Relaxed structures: Zr3C2

One point defect at a time was put into Zr3C2: C vacancy; Zr vacancy (6-fold site); H interstitial. The perfect cell has 35 atoms. Its lattice was held, and the atoms relaxed.

A neutral C vacancy in Zr3C2 (R-3m), 35-atom cell, relaxed in r2SCAN:
{"group": "R3", "cell": {"a": 8.838, "c": 24.401}, "sites": [["C", "3a", 0, 0, 0.9626], ["C", "9b", 0.0467, 0.2387, 0.6291], ["C", "9b", 0.048, 0.2396, 0.8469], ["C", "9b", 0.142, 0.7159, 0.1802], ["C", "9b", 0.1444, 0.7143, 0.9621], ["Zr", "3a", 0, 0, 0.344], ["Zr", "3a", 0, 0, 0.5716], ["Zr", "3a", 0, 0, 0.7983], ["Zr", "9b", 0.0484, 0.2382, 0.465], ["Zr", "9b", 0.0485, 0.2363, 0.0122], ["Zr", "9b", 0.0492, 0.2473, 0.2397], ["Zr", "9b", 0.1386, 0.7153, 0.7958], ["Zr", "9b", 0.1402, 0.7104, 0.3455], ["Zr", "9b", 0.1417, 0.7127, 0.5713]]}

A neutral C vacancy in Zr3C2 (R-3m), 35-atom cell, relaxed in PBEsol:
{"group": "R3", "cell": {"a": 8.759, "c": 24.114}, "sites": [["C", "3a", 0, 0, 0.9627], ["C", "9b", 0.0469, 0.2386, 0.6293], ["C", "9b", 0.0479, 0.2395, 0.8468], ["C", "9b", 0.142, 0.7161, 0.1801], ["C", "9b", 0.1443, 0.7142, 0.9623], ["Zr", "3a", 0, 0, 0.3444], ["Zr", "3a", 0, 0, 0.5716], ["Zr", "3a", 0, 0, 0.798], ["Zr", "9b", 0.0485, 0.2365, 0.0124], ["Zr", "9b", 0.0488, 0.2381, 0.4646], ["Zr", "9b", 0.0491, 0.2466, 0.2396], ["Zr", "9b", 0.1399, 0.7155, 0.7958], ["Zr", "9b", 0.1403, 0.7107, 0.3457], ["Zr", "9b", 0.1418, 0.7129, 0.5713]]}

A neutral Zr vacancy (6-fold site) in Zr3C2 (R-3m), 35-atom cell, relaxed in r2SCAN:
{"group": "R-3", "cell": {"a": 8.838, "c": 24.401}, "sites": [["C", "6c", 0, 0, 0.3906], ["C", "18f", 0.0442, 0.2374, 0.276], ["C", "18f", 0.0513, 0.2526, 0.0623], ["Zr", "6c", 0, 0, 0.2277], ["Zr", "18f", 0.0484, 0.2394, 0.6665], ["Zr", "18f", 0.0484, 0.2327, 0.8961], ["Zr", "18f", 0.0532, 0.2385, 0.4403]]}

A neutral Zr vacancy (6-fold site) in Zr3C2 (R-3m), 35-atom cell, relaxed in PBEsol:
{"group": "R-3", "cell": {"a": 8.759, "c": 24.114}, "sites": [["C", "6c", 0, 0, 0.3908], ["C", "18f", 0.0446, 0.2374, 0.2758], ["C", "18f", 0.0509, 0.2516, 0.0622], ["Zr", "6c", 0, 0, 0.2274], ["Zr", "18f", 0.0482, 0.233, 0.8955], ["Zr", "18f", 0.0485, 0.2397, 0.6665], ["Zr", "18f", 0.0535, 0.2385, 0.4407]]}

A neutral H interstitial in Zr3C2 (R-3m), 35-atom cell, relaxed in r2SCAN:
{"group": "R-3", "cell": {"a": 8.838, "c": 24.401}, "sites": [["C", "6c", 0, 0, 0.3903], ["C", "18f", 0.0475, 0.2382, 0.058], ["C", "18f", 0.0479, 0.2382, 0.2754], ["H", "3b", 0, 0, 0.5], ["Zr", "3a", 0, 0, 0], ["Zr", "6c", 0, 0, 0.2269], ["Zr", "18f", 0.0472, 0.2383, 0.8933], ["Zr", "18f", 0.0474, 0.2372, 0.4402], ["Zr", "18f", 0.0476, 0.2381, 0.6666]]}

A neutral H interstitial in Zr3C2 (R-3m), 35-atom cell, relaxed in PBEsol:
{"group": "R-3", "cell": {"a": 8.759, "c": 24.114}, "sites": [["C", "6c", 0, 0, 0.3905], ["C", "18f", 0.0476, 0.2382, 0.0581], ["C", "18f", 0.0479, 0.2382, 0.2753], ["H", "3b", 0, 0, 0.5], ["Zr", "3a", 0, 0, 0], ["Zr", "6c", 0, 0, 0.2266], ["Zr", "18f", 0.0473, 0.2383, 0.893], ["Zr", "18f", 0.0475, 0.2376, 0.4404], ["Zr", "18f", 0.0477, 0.2382, 0.6666]]}
